Relaxed structures: Pm-3m LaSn3(110) on Fd-3m MgAl2O4(110)

3 cells of LaSn3(110) on 2 of MgAl2O4(110), with [1-11] along [001]; the film is strained by −2.6% and −2.6% in the plane and +3.0% along its normal. The learned potential PET-MAD placed the film on the substrate, for up to three pairs of terminations. DFT then relaxed up to 6 Å on each side of the interface, with the rest of the substrate held and the rest of the film rigid, and the same atoms of each slab alone.

The interface (56 Al, 12 La, 28 Mg, 112 O and 36 Sn atoms), relaxed in r2SCAN+rVV10:
244
Lattice="0 8.0617 0 -11.401 0 0 0 0 48" pbc="T T F"
O -7.704 4.549 7.224
O -2.004 4.549 7.224
O -8.472 1.198 7.429
O -2.772 1.198 7.429
Al -8.395 3.001 7.557
Al -2.694 3.001 7.557
Mg -8.451 5.984 8.423
Mg -2.751 5.984 8.423
O -9.925 2.97 8.487
O -4.225 2.97 8.487
Mg -5.924 4.125 8.476
Mg -0.223 4.125 8.476
O -9.999 7.169 8.632
O -4.298 7.169 8.632
Al -9.83 0.89 8.703
Al -4.129 0.89 8.703
O -7.023 7.204 8.74
O -1.322 7.204 8.74
Al -7.235 0.88 8.845
Al -1.535 0.88 8.845
O -7.191 2.736 8.888
O -1.491 2.736 8.888
O -11.335 0.906 9.764
O -5.634 0.906 9.764
Al -11.342 6.991 9.916
Al -5.642 6.991 9.916
O -8.62 1.151 10.046
O -2.92 1.151 10.046
O -11.397 5.119 10.144
O -5.697 5.119 10.144
Al -8.533 3.035 10.191
Al -2.833 3.035 10.191
O -8.538 4.902 10.171
O -2.838 4.902 10.171
Mg -11.393 1.99 11.428
Mg -5.693 1.99 11.428
O -9.838 3.14 11.485
O -7.262 3.13 11.537
O -4.138 3.14 11.485
O -1.561 3.13 11.537
Al -9.982 5.048 11.452
Al -4.281 5.048 11.452
Al -7.115 5.063 11.465
Al -1.414 5.063 11.465
O -10.142 6.923 11.456
O -6.945 6.942 11.477
O -4.442 6.923 11.456
O -1.244 6.942 11.477
Mg -8.552 7.974 11.531
Mg -2.851 7.974 11.531
O -8.551 4.93 12.739
O -2.85 4.93 12.739
O -5.7 5.147 12.739
O 0 5.147 12.739
Al -8.551 3.023 12.892
Al -2.85 3.023 12.892
Al -5.7 7.054 12.892
Al 0 7.054 12.892
O -5.7 0.899 13.046
O 0 0.899 13.046
O -8.551 1.116 13.046
O -2.85 1.116 13.046
Al -9.976 1.008 14.318
Al -7.126 1.008 14.318
Al -4.275 1.008 14.318
Al -1.425 1.008 14.318
O -9.823 2.915 14.318
O -7.279 2.915 14.318
O -4.122 2.915 14.318
O -1.578 2.915 14.318
Mg -5.7 4.031 14.318
Mg 0 4.031 14.318
Mg -8.551 6.046 14.318
Mg -2.85 6.046 14.318
O -10.129 7.162 14.318
O -6.972 7.162 14.318
O -4.429 7.162 14.318
O -1.272 7.162 14.318
O -5.7 0.899 15.589
O 0 0.899 15.589
O -8.551 1.116 15.589
O -2.85 1.116 15.589
Al -8.551 3.023 15.743
Al -2.85 3.023 15.743
Al -5.7 7.054 15.743
Al 0 7.054 15.743
O -8.551 4.93 15.896
O -2.85 4.93 15.896
O -5.7 5.147 15.896
O 0 5.147 15.896
Mg -8.551 0 17.168
Mg -2.85 0 17.168
Mg -5.7 2.015 17.168
Mg 0 2.015 17.168
O -9.823 3.131 17.168
O -7.279 3.131 17.168
O -4.122 3.131 17.168
O -1.578 3.131 17.168
Al -9.976 5.039 17.168
Al -7.126 5.039 17.168
Al -4.275 5.039 17.168
Al -1.425 5.039 17.168
O -10.129 6.946 17.168
O -6.972 6.946 17.168
O -4.429 6.946 17.168
O -1.272 6.946 17.168
O -8.551 4.93 18.44
O -2.85 4.93 18.44
O -5.7 5.147 18.44
O 0 5.147 18.44
Al -8.551 3.023 18.593
Al -2.85 3.023 18.593
Al -5.7 7.054 18.593
Al 0 7.054 18.593
O -5.7 0.899 18.746
O 0 0.899 18.746
O -8.551 1.116 18.746
O -2.85 1.116 18.746
Al -9.976 1.008 20.018
Al -7.126 1.008 20.018
Al -4.275 1.008 20.018
Al -1.425 1.008 20.018
O -9.823 2.915 20.018
O -7.279 2.915 20.018
O -4.122 2.915 20.018
O -1.578 2.915 20.018
Mg -5.7 4.031 20.018
Mg 0 4.031 20.018
Mg -8.551 6.046 20.018
Mg -2.85 6.046 20.018
O -10.129 7.162 20.018
O -6.972 7.162 20.018
O -4.429 7.162 20.018
O -1.272 7.162 20.018
O -5.7 0.899 21.29
O 0 0.899 21.29
O -8.551 1.116 21.29
O -2.85 1.116 21.29
Al -8.551 3.023 21.443
Al -2.85 3.023 21.443
Al -5.7 7.054 21.443
Al 0 7.054 21.443
O -8.551 4.93 21.596
O -2.85 4.93 21.596
O -5.7 5.147 21.596
O 0 5.147 21.596
O -9.828 3.146 22.832
O -1.576 3.136 22.823
Mg -8.547 7.996 22.824
Mg -2.858 7.972 22.793
Mg -11.397 2.03 22.869
Mg -5.706 1.993 22.904
O -7.268 3.141 22.872
O -4.138 3.136 22.863
Al -9.983 5.047 22.875
Al -4.28 5.047 22.877
Al -1.417 5.043 22.875
Al -7.12 5.052 22.876
O -10.139 6.923 22.86
O -6.946 6.941 22.877
O -4.456 6.933 22.871
O -1.256 6.926 22.879
O -8.545 4.923 24.148
O -2.851 4.911 24.147
Al -2.837 3.035 24.215
Al -8.581 3.062 24.231
O -5.697 5.115 24.195
O -0.008 5.11 24.196
O -2.898 1.133 24.277
O -8.517 1.18 24.309
O -11.379 0.873 24.442
Al -11.385 6.983 24.397
Al -5.681 7.003 24.425
O -5.688 0.999 24.623
Al -1.51 0.911 25.445
Al -9.887 0.911 25.52
O -1.488 2.717 25.521
Al -7.246 0.934 25.623
Al -4.137 0.912 25.596
O -9.936 2.849 25.594
O -10.051 7.205 25.623
O -7.041 7.222 25.627
O -4.295 7.199 25.618
O -1.313 7.247 25.692
O -7.254 2.884 25.816
O -4.063 2.892 25.779
Mg -5.654 4.032 25.808
Mg -8.545 6.05 25.77
Mg -2.764 5.99 25.816
Mg -0.16 4.093 25.901
O -8.654 1.121 26.887
O -2.784 1.107 26.921
Al -8.728 2.955 26.964
Al -2.612 3.037 26.975
O -1.905 4.666 26.998
O -8.831 4.71 27.16
Sn -4.17 5.386 28.744
Sn -11.37 2.567 28.908
Sn -7.473 7.997 28.877
La -2.049 7.97 28.852
La -9.486 5.375 29.175
La -5.719 2.617 29.266
Sn -2.751 2.858 30.264
Sn -10.509 0.084 30.496
Sn -8.648 2.521 30.462
Sn -1.006 5.324 30.642
Sn -6.624 5.41 30.688
Sn -4.809 7.973 30.706
Sn -1.96 8.003 32.341
La -0.073 2.625 32.395
La -3.822 5.272 32.439
Sn -5.741 2.595 32.475
Sn -9.617 5.31 32.491
La -7.715 7.993 32.487
Sn -8.626 2.611 34.102
Sn -2.925 2.611 34.102
Sn -6.726 5.298 34.102
Sn -1.025 5.298 34.102
Sn -10.526 7.986 34.102
Sn -4.826 7.986 34.102
La -5.776 2.611 35.844
Sn -0.075 2.611 35.844
La -9.576 5.298 35.844
Sn -3.875 5.298 35.844
Sn -7.676 7.986 35.844
La -1.975 7.986 35.844
Sn -8.634 2.6 37.506
Sn -2.913 2.627 37.506
Sn -6.713 5.314 37.506
Sn -1.034 5.287 37.506
Sn -10.514 8.001 37.506
Sn -4.834 7.974 37.506
La -0.08 2.612 39.179
La -3.88 5.299 39.179
La -7.68 7.987 39.179
Sn -5.777 2.611 39.365
Sn -9.577 5.298 39.365
Sn -1.977 7.986 39.365
Sn -4.707 0.095 40.826
Sn -3.049 2.445 40.839
Sn -8.507 2.782 40.826
Sn -6.849 5.132 40.839
Sn -0.906 5.469 40.826
Sn -10.649 7.82 40.839

The strained slab of Pm-3m LaSn3(110) alone (12 La and 36 Sn atoms), relaxed in r2SCAN+rVV10:
48
Lattice="0 8.0617 0 -11.401 0 0 0 0 25.6" pbc="T T F"
Sn -0.17 2.535 6.816
Sn -3.972 5.223 6.816
Sn -7.773 7.911 6.816
La -5.873 2.537 7.11
La -9.672 5.225 7.11
La -2.071 7.911 7.11
Sn -8.796 2.423 8.465
Sn -2.958 2.633 8.496
Sn -1.197 5.109 8.463
Sn -6.757 5.321 8.496
Sn -4.996 7.798 8.465
Sn -10.557 8.008 8.496
Sn -5.864 2.549 10.374
La -0.161 2.551 10.383
Sn -9.665 5.236 10.375
La -3.961 5.238 10.383
La -7.762 7.925 10.383
Sn -2.064 7.923 10.375
Sn -8.711 2.551 12.03
Sn -3.011 2.551 12.03
Sn -6.811 5.238 12.03
Sn -1.111 5.238 12.03
Sn -10.611 7.925 12.03
Sn -4.911 7.925 12.03
La -5.861 2.551 13.771
Sn -0.161 2.551 13.771
La -9.661 5.238 13.771
Sn -3.961 5.238 13.771
Sn -7.761 7.925 13.771
La -2.061 7.925 13.771
Sn -8.72 2.539 15.433
Sn -2.998 2.566 15.434
Sn -1.119 5.226 15.433
Sn -6.799 5.253 15.434
Sn -10.599 7.94 15.434
Sn -4.919 7.913 15.433
La -0.165 2.551 17.106
La -3.965 5.239 17.106
La -7.766 7.926 17.106
Sn -5.862 2.55 17.292
Sn -9.663 5.238 17.292
Sn -2.062 7.925 17.292
Sn -4.792 0.034 18.754
Sn -3.134 2.385 18.766
Sn -8.592 2.721 18.754
Sn -6.934 5.072 18.766
Sn -0.992 5.409 18.754
Sn -10.735 7.759 18.766

The interface (56 Al, 12 La, 28 Mg, 112 O and 36 Sn atoms), relaxed in r2SCAN+rVV10:
244
Lattice="0 8.0617 0 -11.401 0 0 0 0 48" pbc="T T F"
O -7.704 4.549 7.182
O -2.004 4.549 7.182
O -8.472 1.198 7.387
O -2.772 1.198 7.387
Al -8.395 3.001 7.515
Al -2.694 3.001 7.515
O -9.925 2.97 8.445
O -4.225 2.97 8.445
Mg -5.924 4.125 8.434
Mg -0.223 4.125 8.434
Mg -8.451 5.984 8.381
Mg -2.751 5.984 8.381
O -9.999 7.169 8.59
O -4.298 7.169 8.59
Al -9.83 0.89 8.662
Al -4.129 0.89 8.662
O -7.023 7.204 8.698
O -1.322 7.204 8.698
Al -7.235 0.88 8.803
Al -1.535 0.88 8.803
O -7.191 2.736 8.847
O -1.491 2.736 8.847
O -11.335 0.906 9.722
O -5.634 0.906 9.722
Al -11.342 6.991 9.874
Al -5.642 6.991 9.874
O -8.62 1.151 10.004
O -2.92 1.151 10.004
Al -8.533 3.035 10.149
Al -2.833 3.035 10.149
O -8.538 4.902 10.13
O -2.838 4.902 10.13
O -11.397 5.119 10.102
O -5.697 5.119 10.102
Mg -11.393 1.99 11.386
Mg -5.693 1.99 11.386
O -9.838 3.14 11.444
O -4.138 3.14 11.444
Al -9.982 5.048 11.41
Al -4.281 5.048 11.41
Al -7.115 5.063 11.423
Al -1.414 5.063 11.423
O -10.142 6.923 11.415
O -6.945 6.942 11.435
O -4.442 6.923 11.415
O -1.244 6.942 11.435
O -7.262 3.13 11.495
O -1.561 3.13 11.495
Mg -8.552 7.974 11.489
Mg -2.851 7.974 11.489
O -8.551 4.93 12.697
O -2.85 4.93 12.697
O -5.7 5.147 12.697
O 0 5.147 12.697
Al -8.551 3.023 12.851
Al -2.85 3.023 12.851
Al -5.7 7.054 12.851
Al 0 7.054 12.851
O -5.7 0.899 13.004
O 0 0.899 13.004
O -8.551 1.116 13.004
O -2.85 1.116 13.004
Al -9.976 1.008 14.276
Al -7.126 1.008 14.276
Al -4.275 1.008 14.276
Al -1.425 1.008 14.276
O -9.823 2.915 14.276
O -7.279 2.915 14.276
O -4.122 2.915 14.276
O -1.578 2.915 14.276
Mg -5.7 4.031 14.276
Mg 0 4.031 14.276
Mg -8.551 6.046 14.276
Mg -2.85 6.046 14.276
O -10.129 7.162 14.276
O -6.972 7.162 14.276
O -4.429 7.162 14.276
O -1.272 7.162 14.276
O -5.7 0.899 15.548
O 0 0.899 15.548
O -8.551 1.116 15.548
O -2.85 1.116 15.548
Al -8.551 3.023 15.701
Al -2.85 3.023 15.701
Al -5.7 7.054 15.701
Al 0 7.054 15.701
O -8.551 4.93 15.854
O -2.85 4.93 15.854
O -5.7 5.147 15.854
O 0 5.147 15.854
Mg -8.551 0 17.126
Mg -2.85 0 17.126
Mg -5.7 2.015 17.126
Mg 0 2.015 17.126
O -9.823 3.131 17.126
O -7.279 3.131 17.126
O -4.122 3.131 17.126
O -1.578 3.131 17.126
Al -9.976 5.039 17.126
Al -7.126 5.039 17.126
Al -4.275 5.039 17.126
Al -1.425 5.039 17.126
O -10.129 6.946 17.126
O -6.972 6.946 17.126
O -4.429 6.946 17.126
O -1.272 6.946 17.126
O -8.551 4.93 18.398
O -2.85 4.93 18.398
O -5.7 5.147 18.398
O 0 5.147 18.398
Al -8.551 3.023 18.551
Al -2.85 3.023 18.551
Al -5.7 7.054 18.551
Al 0 7.054 18.551
O -5.7 0.899 18.704
O 0 0.899 18.704
O -8.551 1.116 18.704
O -2.85 1.116 18.704
Al -9.976 1.008 19.976
Al -7.126 1.008 19.976
Al -4.275 1.008 19.976
Al -1.425 1.008 19.976
O -9.823 2.915 19.976
O -7.279 2.915 19.976
O -4.122 2.915 19.976
O -1.578 2.915 19.976
Mg -5.7 4.031 19.976
Mg 0 4.031 19.976
Mg -8.551 6.046 19.976
Mg -2.85 6.046 19.976
O -10.129 7.162 19.976
O -6.972 7.162 19.976
O -4.429 7.162 19.976
O -1.272 7.162 19.976
O -5.7 0.899 21.248
O 0 0.899 21.248
O -8.551 1.116 21.248
O -2.85 1.116 21.248
Al -8.551 3.023 21.401
Al -2.85 3.023 21.401
Al -5.7 7.054 21.401
Al 0 7.054 21.401
O -8.551 4.93 21.555
O -2.85 4.93 21.555
O -5.7 5.147 21.555
O 0 5.147 21.555
Mg -2.849 7.956 22.74
Mg -5.703 2.026 22.829
Mg 0.001 2.017 22.841
O -9.827 3.149 22.827
O -7.275 3.15 22.806
O -4.133 3.143 22.785
O -1.57 3.141 22.803
Al -7.118 5.05 22.838
Al -1.422 5.045 22.838
Al -9.979 5.053 22.84
Al -4.283 5.051 22.833
O -10.15 6.945 22.837
O -6.963 6.927 22.824
O -4.454 6.924 22.812
O -1.24 6.931 22.823
Mg -8.55 8.002 22.79
O -8.547 4.946 24.136
O -2.859 4.913 24.115
O -2.824 1.128 24.203
Al -2.871 3.03 24.162
Al -8.53 3.086 24.2
O -11.397 5.106 24.15
O -5.704 5.106 24.154
O -8.562 1.197 24.273
Al -5.73 6.987 24.349
O -5.723 0.892 24.422
Al -11.394 6.987 24.365
O -11.395 1.021 24.553
Al -4.175 0.863 25.427
Al -7.211 0.938 25.486
Al -1.559 0.917 25.487
Al -9.861 0.958 25.533
O -4.2 2.693 25.527
O -4.376 7.19 25.549
O -1.373 7.212 25.535
O -7.165 2.862 25.613
O -1.633 2.889 25.623
O -10.046 7.246 25.587
O -7.064 7.24 25.6
O -9.79 2.94 25.714
Mg -0.032 4.011 25.787
Mg -5.527 4.069 25.831
Mg -8.541 6.047 25.833
Mg -2.893 6.016 25.79
O -2.878 1.048 26.825
O -8.561 1.156 26.865
Al -2.966 2.937 26.917
Al -8.4 3.03 26.945
O -3.695 4.605 26.982
O -8.219 4.749 27.327
Sn -0.059 5.967 28.187
Sn -0.776 2.995 28.839
Sn -2.562 7.828 28.789
Sn -6.125 2.268 28.904
Sn -4.279 5.408 28.923
Sn -8.341 0.283 28.96
La -7.653 5.242 29.501
Sn -9.471 2.71 30.272
Sn -5.562 7.839 30.488
Sn -1.687 5.201 30.589
La -11.171 8.008 30.7
La -3.505 2.465 30.763
Sn -6.543 2.64 32.015
Sn -10.075 5.287 32.303
Sn -8.265 7.759 32.273
Sn -0.687 2.544 32.405
Sn -4.704 5.114 32.405
Sn -2.603 7.926 32.429
La -9.256 2.542 34.005
Sn -3.556 2.542 34.005
Sn -7.356 5.229 34.005
La -1.656 5.229 34.005
Sn -11.156 7.917 34.005
La -5.456 7.917 34.005
Sn -6.406 2.542 35.746
Sn -0.706 2.542 35.746
Sn -10.206 5.229 35.746
Sn -4.506 5.229 35.746
Sn -8.306 7.917 35.746
Sn -2.606 7.917 35.746
Sn -9.256 2.538 37.361
La -3.559 2.541 37.362
La -7.359 5.228 37.362
Sn -1.656 5.225 37.361
La -11.16 7.915 37.362
Sn -5.456 7.912 37.361
Sn -0.806 2.4 39.312
Sn -6.315 2.674 39.301
Sn -4.606 5.087 39.312
Sn -10.116 5.361 39.301
Sn -8.406 7.775 39.312
Sn -2.515 8.048 39.301
La -9.26 2.542 40.574
La -1.66 5.229 40.574
La -5.46 7.916 40.574
Sn -3.554 2.538 40.941
Sn -7.355 5.225 40.941
Sn -11.155 7.912 40.941

The strained slab of Pm-3m LaSn3(110) alone (12 La and 36 Sn atoms), relaxed in r2SCAN+rVV10:
48
Lattice="0 8.0617 0 -11.401 0 0 0 0 25.6" pbc="T T F"
Sn -8.203 0.028 6.838
Sn -6.584 2.424 6.842
Sn -0.603 2.715 6.839
Sn -10.383 5.111 6.842
Sn -4.403 5.405 6.839
Sn -2.784 7.799 6.844
Sn -9.293 2.569 8.278
Sn -1.694 5.257 8.277
Sn -5.494 7.945 8.278
La -3.593 2.57 8.543
La -7.393 5.257 8.544
La -11.193 7.943 8.543
Sn -0.758 2.543 10.153
Sn -6.428 2.595 10.155
Sn -4.558 5.231 10.154
Sn -10.229 5.282 10.155
Sn -8.359 7.918 10.154
Sn -2.628 7.97 10.155
La -9.293 2.568 11.833
Sn -3.592 2.568 11.833
Sn -7.392 5.256 11.833
La -1.692 5.256 11.833
Sn -11.193 7.943 11.833
La -5.492 7.943 11.833
Sn -6.442 2.568 13.575
Sn -0.742 2.568 13.575
Sn -10.243 5.256 13.575
Sn -4.542 5.256 13.575
Sn -8.343 7.943 13.575
Sn -2.642 7.943 13.575
Sn -9.293 2.564 15.189
La -3.595 2.568 15.19
La -7.396 5.255 15.19
Sn -1.692 5.251 15.189
La -11.196 7.942 15.19
Sn -5.492 7.939 15.189
Sn -2.551 0.013 17.129
Sn -0.842 2.427 17.14
Sn -6.351 2.701 17.129
Sn -4.642 5.114 17.14
Sn -10.152 5.388 17.129
Sn -8.443 7.801 17.14
La -9.297 2.568 18.402
La -1.696 5.255 18.402
La -5.496 7.942 18.402
Sn -3.591 2.564 18.77
Sn -7.391 5.252 18.77
Sn -11.192 7.939 18.77

The interface (56 Al, 12 La, 28 Mg, 112 O and 36 Sn atoms), relaxed in r2SCAN+rVV10:
244
Lattice="0 8.0617 0 -11.401 0 0 0 0 48" pbc="T T F"
O -7.704 4.549 6.769
O -2.004 4.549 6.769
O -8.472 1.198 6.975
O -2.772 1.198 6.975
Al -8.395 3.001 7.102
Al -2.694 3.001 7.102
O -9.925 2.97 8.032
O -4.225 2.97 8.032
Mg -5.924 4.125 8.021
Mg -0.223 4.125 8.021
Mg -8.451 5.984 7.968
Mg -2.751 5.984 7.968
Al -9.83 0.89 8.249
Al -4.129 0.89 8.249
O -9.999 7.169 8.178
O -4.298 7.169 8.178
O -7.023 7.204 8.285
O -1.322 7.204 8.285
Al -7.235 0.88 8.39
Al -1.535 0.88 8.39
O -7.191 2.736 8.434
O -1.491 2.736 8.434
O -11.335 0.906 9.309
O -5.634 0.906 9.309
Al -11.342 6.991 9.461
Al -5.642 6.991 9.461
O -8.62 1.151 9.591
O -2.92 1.151 9.591
Al -8.533 3.035 9.736
Al -2.833 3.035 9.736
O -8.538 4.902 9.717
O -2.838 4.902 9.717
O -11.397 5.119 9.69
O -5.697 5.119 9.69
Mg -11.393 1.99 10.973
Mg -5.693 1.99 10.973
O -9.838 3.14 11.031
O -4.138 3.14 11.031
Al -9.982 5.048 10.997
Al -4.281 5.048 10.997
Al -7.115 5.063 11.011
Al -1.414 5.063 11.011
O -10.142 6.923 11.002
O -6.945 6.942 11.022
O -4.442 6.923 11.002
O -1.244 6.942 11.022
O -7.262 3.13 11.083
O -1.561 3.13 11.083
Mg -8.552 7.974 11.076
Mg -2.851 7.974 11.076
O -8.551 4.93 12.285
O -2.85 4.93 12.285
O -5.7 5.147 12.285
O 0 5.147 12.285
Al -8.551 3.023 12.438
Al -2.85 3.023 12.438
Al -5.7 7.054 12.438
Al 0 7.054 12.438
O -5.7 0.899 12.591
O 0 0.899 12.591
O -8.551 1.116 12.591
O -2.85 1.116 12.591
Al -9.976 1.008 13.863
Al -7.126 1.008 13.863
Al -4.275 1.008 13.863
Al -1.425 1.008 13.863
O -9.823 2.915 13.863
O -7.279 2.915 13.863
O -4.122 2.915 13.863
O -1.578 2.915 13.863
Mg -5.7 4.031 13.863
Mg 0 4.031 13.863
Mg -8.551 6.046 13.863
Mg -2.85 6.046 13.863
O -10.129 7.162 13.863
O -6.972 7.162 13.863
O -4.429 7.162 13.863
O -1.272 7.162 13.863
O -5.7 0.899 15.135
O 0 0.899 15.135
O -8.551 1.116 15.135
O -2.85 1.116 15.135
Al -8.551 3.023 15.288
Al -2.85 3.023 15.288
Al -5.7 7.054 15.288
Al 0 7.054 15.288
O -8.551 4.93 15.441
O -2.85 4.93 15.441
O -5.7 5.147 15.441
O 0 5.147 15.441
Mg -8.551 0 16.713
Mg -2.85 0 16.713
Mg -5.7 2.015 16.713
Mg 0 2.015 16.713
O -9.823 3.131 16.713
O -7.279 3.131 16.713
O -4.122 3.131 16.713
O -1.578 3.131 16.713
Al -9.976 5.039 16.713
Al -7.126 5.039 16.713
Al -4.275 5.039 16.713
Al -1.425 5.039 16.713
O -10.129 6.946 16.713
O -6.972 6.946 16.713
O -4.429 6.946 16.713
O -1.272 6.946 16.713
O -8.551 4.93 17.985
O -2.85 4.93 17.985
O -5.7 5.147 17.985
O 0 5.147 17.985
Al -8.551 3.023 18.138
Al -2.85 3.023 18.138
Al -5.7 7.054 18.138
Al 0 7.054 18.138
O -5.7 0.899 18.292
O 0 0.899 18.292
O -8.551 1.116 18.292
O -2.85 1.116 18.292
Al -9.976 1.008 19.564
Al -7.126 1.008 19.564
Al -4.275 1.008 19.564
Al -1.425 1.008 19.564
O -9.823 2.915 19.564
O -7.279 2.915 19.564
O -4.122 2.915 19.564
O -1.578 2.915 19.564
Mg -5.7 4.031 19.564
Mg 0 4.031 19.564
Mg -8.551 6.046 19.564
Mg -2.85 6.046 19.564
O -10.129 7.162 19.564
O -6.972 7.162 19.564
O -4.429 7.162 19.564
O -1.272 7.162 19.564
O -5.7 0.899 20.835
O 0 0.899 20.835
O -8.551 1.116 20.835
O -2.85 1.116 20.835
Al -8.551 3.023 20.989
Al -2.85 3.023 20.989
Al -5.7 7.054 20.989
Al 0 7.054 20.989
O -8.551 4.93 21.142
O -2.85 4.93 21.142
O -5.7 5.147 21.142
O 0 5.147 21.142
Mg -5.7 2.021 22.415
Mg 0.001 2.003 22.436
O -9.831 3.139 22.384
O -7.269 3.141 22.376
O -4.125 3.142 22.402
O -1.565 3.15 22.407
Al -9.978 5.053 22.415
Al -7.122 5.053 22.414
Al -4.278 5.054 22.427
Al -1.419 5.052 22.433
O -10.151 6.939 22.418
O -6.957 6.935 22.411
O -4.448 6.935 22.406
O -1.246 6.93 22.421
Mg -8.555 8.003 22.378
Mg -2.842 7.978 22.352
Al -8.537 3.053 23.741
O -8.547 4.934 23.679
O -2.859 4.92 23.732
O -11.392 5.112 23.746
O -5.699 5.117 23.736
O -2.805 1.159 23.829
Al -2.849 3.051 23.78
O -8.558 1.161 23.88
Al -5.713 7 23.937
O -5.707 0.934 24.048
Al -11.395 7.004 23.962
O -0.008 0.967 24.114
Al -4.163 0.895 25.013
Al -7.227 0.941 25.112
Al -1.515 0.882 25.13
O -4.347 7.203 25.142
Al -9.876 0.948 25.19
O -4.186 2.772 25.218
O -9.823 2.876 25.16
O -7.203 2.895 25.161
O -7.034 7.241 25.177
O -1.358 7.168 25.184
O -10.054 7.25 25.177
O -1.597 2.898 25.263
Mg -11.383 3.985 25.335
Mg -8.553 6.11 25.297
Mg -5.636 4.05 25.375
Mg -2.884 5.995 25.451
O -2.893 1.051 26.394
Al -8.523 3.048 26.42
O -8.446 1.219 26.528
Al -2.89 2.909 26.556
O -8.641 4.791 26.679
O -3.295 4.6 26.885
Sn -11.211 1.984 27.989
Sn -7.066 4.718 28.225
Sn -3.311 7.802 28.217
Sn -10.144 4.51 28.937
La -3.908 4.784 29.121
Sn -6.068 7.32 29.292
La -8.003 1.806 29.538
Sn -2.357 2.06 29.483
La -0.379 7.289 29.759
Sn -10.805 2.042 31.078
Sn -6.876 4.571 31.233
Sn -5.083 1.97 31.309
Sn -3.231 7.223 31.344
Sn -1.316 4.612 31.387
Sn -8.879 7.259 31.39
Sn -4.122 4.567 32.811
Sn -7.912 1.845 32.883
La -2.195 1.864 32.971
La -9.782 4.52 33
La -5.992 7.231 33.033
Sn -0.339 7.219 33.007
Sn -10.76 1.879 34.689
Sn -5.059 1.879 34.689
Sn -6.959 4.566 34.689
Sn -1.259 4.566 34.689
Sn -8.86 7.253 34.689
Sn -3.159 7.253 34.689
La -7.896 1.854 36.348
La -4.095 4.541 36.348
La -0.295 7.228 36.348
Sn -2.209 1.88 36.362
Sn -9.81 4.567 36.362
Sn -6.009 7.254 36.362
Sn -10.832 1.981 37.959
Sn -7.032 4.668 37.959
Sn -3.232 7.355 37.959
Sn -5.247 2.143 38.277
Sn -1.447 4.83 38.277
Sn -9.048 7.518 38.277
La -2.262 1.952 39.657
La -9.862 4.639 39.657
La -6.062 7.326 39.657
Sn -8.01 2.011 40.232
Sn -4.21 4.698 40.232
Sn -0.409 7.385 40.232
Sn -5.199 2.058 41.269
Sn -1.399 4.745 41.269
Sn -8.999 7.433 41.269

The strained slab of Pm-3m LaSn3(110) alone (12 La and 36 Sn atoms), relaxed in r2SCAN+rVV10:
48
Lattice="0 8.0617 0 -11.401 0 0 0 0 26.88" pbc="T T F"
Sn -10.848 2.239 6.859
Sn -7.048 4.926 6.86
Sn -3.248 7.613 6.859
Sn -2.251 2.178 7.73
Sn -9.851 4.865 7.731
Sn -6.051 7.553 7.731
La -7.922 2.07 8.44
La -4.121 4.757 8.44
La -0.321 7.445 8.441
Sn -10.861 2.179 9.899
Sn -7.06 4.866 9.899
Sn -3.26 7.554 9.899
Sn -5.093 2.077 10.142
Sn -1.293 4.764 10.142
Sn -8.893 7.451 10.142
Sn -7.899 2.01 11.703
Sn -4.099 4.698 11.703
Sn -0.298 7.385 11.703
La -2.17 1.986 11.753
La -9.771 4.673 11.753
La -5.971 7.36 11.753
Sn -10.733 2.023 13.437
Sn -5.033 2.023 13.437
Sn -6.933 4.711 13.437
Sn -1.233 4.711 13.437
Sn -8.833 7.398 13.437
Sn -3.133 7.398 13.437
La -7.869 1.998 15.095
Sn -2.183 2.024 15.11
Sn -9.783 4.712 15.11
La -4.069 4.686 15.095
Sn -5.983 7.399 15.11
La -0.269 7.373 15.095
Sn -10.806 2.125 16.706
Sn -7.006 4.813 16.706
Sn -3.205 7.5 16.706
Sn -5.221 2.288 17.025
Sn -1.421 4.975 17.025
Sn -9.021 7.662 17.025
La -2.235 2.096 18.405
La -9.836 4.783 18.405
La -6.036 7.471 18.405
Sn -7.984 2.156 18.98
Sn -4.183 4.843 18.98
Sn -0.383 7.53 18.98
Sn -5.173 2.203 20.017
Sn -1.372 4.89 20.017
Sn -8.973 7.577 20.017
